Relaxed point defects in Ca2SnSe4 (Pnma)

Each is one defect in a periodic cell, named by the atoms that it adds and removes. Nearby atoms may have rearranged, and its site needn't be the most stable one. Unless it was free, the lattice is the bulk crystal's, which may come from another functional.

One Se vacancy (Ca24Se47Sn12), relaxed in r2SCAN:
83
Lattice="0 -8.5683 -6.8476 -14.5805 -8.5683 -13.6953 0 0 -20.5429" pbc="T T T"
Ca -11.389 -14.991 -37.694
Se -13.635 -14.997 -35.957
Se -12.076 -12.653 -32.592
Se -8.284 -10.66 -32.561
Se -12.08 -8.711 -32.584
Sn -13.214 -10.694 -31.434
Ca -11.242 -14.989 -30.9
Ca -7.188 -8.706 -30.685
Se -9.757 -8.384 -29.26
Se -13.579 -14.992 -29.157
Se -9.764 -13.019 -29.167
Se -5.886 -10.809 -29.241
Se -13.205 -10.698 -28.93
Sn -8.635 -6.428 -28.068
Ca -10.626 -10.727 -27.46
Ca -14.553 -12.864 -27.386
Ca -3.94 -6.432 -27.332
Sn -5.962 -10.76 -26.725
Se -1.359 -6.422 -25.851
Se -12.08 -12.699 -25.714
Se -8.287 -10.742 -25.704
Se -4.822 -8.751 -25.651
Se -12.095 -8.745 -25.73
Se -8.657 -6.434 -25.566
Se -4.818 -4.103 -25.647
Sn -13.216 -10.73 -24.583
Ca -7.303 -8.583 -23.968
Ca -7.304 -4.305 -23.992
Ca -11.153 -15.002 -23.925
Sn -1.373 -6.431 -23.345
Se -5.931 -10.692 -22.411
Se -13.61 -14.992 -22.312
Se -9.775 -8.38 -22.307
Se -9.763 -13.058 -22.217
Se -2.499 -8.4 -22.203
Se -6.31 -6.429 -22.231
Se -2.5 -4.461 -22.202
Se -13.228 -10.695 -22.08
Sn -8.627 -6.419 -21.157
Ca -10.608 -10.75 -20.657
Ca -14.577 -17.13 -20.564
Ca -14.578 -12.848 -20.564
Ca -14.556 -8.555 -20.53
Ca -0.024 -4.274 -20.514
Ca -3.98 -6.434 -20.449
Sn -5.978 -10.696 -19.906
Se -1.367 -6.43 -19.004
Se -12.095 -12.705 -18.875
Se -12.071 -8.747 -18.87
Se -8.289 -10.724 -18.829
Se -4.841 -8.733 -18.758
Se -0.966 -2.11 -18.77
Se -8.643 -6.408 -18.659
Se -4.825 -4.144 -18.729
Sn -13.216 -10.704 -17.74
Ca -7.188 -12.709 -17.016
Ca -7.339 -8.494 -17.02
Ca -7.339 -4.325 -16.976
Ca -3.348 -2.15 -17.045
Sn -1.327 -6.424 -16.499
Se -9.752 -13.045 -15.573
Se -5.875 -10.628 -15.547
Se -9.748 -8.376 -15.386
Se -2.456 -8.398 -15.363
Se -2.448 -4.44 -15.366
Se -6.372 -6.426 -15.264
Se -13.246 -10.737 -15.233
Sn -8.671 -6.431 -13.887
Ca -10.624 -10.659 -13.848
Ca -3.987 -6.409 -13.693
Ca -0.019 -0.018 -13.675
Sn -5.948 -10.672 -13.047
Se -1.388 -6.424 -12.178
Se -4.813 -8.709 -11.898
Se -4.827 -4.111 -11.931
Se -0.966 -2.165 -11.937
Ca -3.315 -2.123 -10.218
Sn -1.344 -6.422 -9.677
Se -6.307 -6.421 -8.587
Se -2.486 -8.394 -8.527
Se -2.493 -4.459 -8.527
Se -0.963 -2.147 -5.096
Ca -3.308 -2.15 -3.358
